Relaxed structures: Fm-3m Ag(100) on Cmc21 SrBi2Ta2O9(100)

4 cells of Ag(100) on 1 of SrBi2Ta2O9(100), with [01-1] along [001]; the film is strained by −4.2% and −4.4% in the plane and +5.6% along its normal. The learned potential PET-MAD placed the film on the substrate, for up to three pairs of terminations. DFT then relaxed up to 6 Å on each side of the interface, with the rest of the substrate held and the rest of the film rigid, and the same atoms of each slab alone.

The interface (Ag24Bi8O36Sr4Ta8), relaxed in r2SCAN+rVV10:
80
Lattice="5.518 0 0 0 5.5331 0 0 0 51.2" pbc="T T F"
O 1.393 0.342 6.787
O 4.155 5.213 6.787
Bi 5.297 0.95 7.897
Bi 2.537 4.596 7.885
O 2.872 0.779 9.197
O 0.115 4.758 9.198
O 4.294 2.709 10.937
O 1.533 2.82 10.943
Ta 2.834 1.353 10.999
Ta 0.074 4.178 10.998
O 1.445 0.042 11.457
O 4.205 5.49 11.458
Sr 0.034 1.392 13.075
O 2.891 1.611 13.075
O 0.132 3.922 13.075
Sr 2.792 4.141 13.075
O 1.41 0.084 14.788
O 4.169 5.449 14.788
Ta 2.833 1.373 15.176
O 4.364 2.648 15.176
O 1.605 2.885 15.176
Ta 0.073 4.16 15.176
O 2.911 1.032 17.025
O 0.152 4.501 17.025
Bi 5.305 1.216 18.019
Bi 2.546 4.317 18.019
O 4.055 2.712 19.231
O 1.296 2.821 19.231
O 1.296 0.055 19.296
O 4.055 5.478 19.296
Bi 2.546 1.55 20.508
Bi 5.305 3.983 20.508
O 0.152 1.734 21.502
O 2.911 3.799 21.502
O 1.605 0.118 23.351
Ta 0.073 1.393 23.35
Ta 2.833 4.14 23.35
O 4.364 5.415 23.351
O 4.169 2.682 23.739
O 1.41 2.851 23.739
O 0.132 1.156 25.452
Sr 2.792 1.375 25.452
Sr 0.034 4.158 25.452
O 2.891 4.378 25.452
O 4.213 2.727 27.082
O 1.441 2.799 27.108
Ta 0.062 1.397 27.52
Ta 2.82 4.117 27.545
O 1.509 0.042 27.587
O 4.288 5.482 27.552
O 2.969 3.626 29.337
O 0.084 1.928 29.366
Bi 5.152 3.785 30.337
Bi 2.395 1.668 30.928
O 1.296 3.291 31.586
O 4.106 2.636 31.743
Ag 1.475 0.909 33.693
Ag 4.229 1.035 33.674
Ag 4.097 3.853 33.741
Ag 1.341 3.711 33.778
Ag 0.018 5.15 35.845
Ag 0.017 2.372 35.869
Ag 2.779 2.367 35.87
Ag 2.784 5.136 35.873
Ag 1.399 0.984 38.021
Ag 4.159 0.987 38.021
Ag 1.397 3.758 38.025
Ag 4.161 3.756 38.039
Ag 0.021 2.371 40.199
Ag 2.78 2.371 40.199
Ag 0.021 5.137 40.199
Ag 2.78 5.137 40.199
Ag 1.393 0.98 42.355
Ag 4.152 0.98 42.355
Ag 1.393 3.747 42.355
Ag 4.152 3.747 42.355
Ag 0.013 2.364 44.49
Ag 2.772 2.364 44.49
Ag 0.013 5.131 44.49
Ag 2.772 5.131 44.49

The strained slab of Fm-3m Ag(100) alone (Ag24), relaxed in r2SCAN+rVV10:
24
Lattice="5.518 0 0 0 5.5331 0 0 0 24" pbc="T T F"
Ag 1.404 0.967 6.63
Ag 4.164 0.99 6.631
Ag 1.384 3.735 6.63
Ag 4.143 3.756 6.633
Ag 0.01 2.363 8.769
Ag 2.768 2.361 8.767
Ag 0.021 5.13 8.767
Ag 2.779 5.128 8.768
Ag 1.394 0.991 10.924
Ag 4.153 0.971 10.924
Ag 4.149 3.737 10.922
Ag 1.39 3.758 10.923
Ag 0.019 2.365 13.078
Ag 2.778 2.365 13.078
Ag 0.019 5.132 13.078
Ag 2.778 5.132 13.078
Ag 1.391 0.974 15.235
Ag 4.15 0.974 15.235
Ag 1.391 3.741 15.235
Ag 4.15 3.741 15.235
Ag 0.011 2.359 17.37
Ag 2.77 2.359 17.37
Ag 0.011 5.125 17.37
Ag 2.77 5.125 17.37
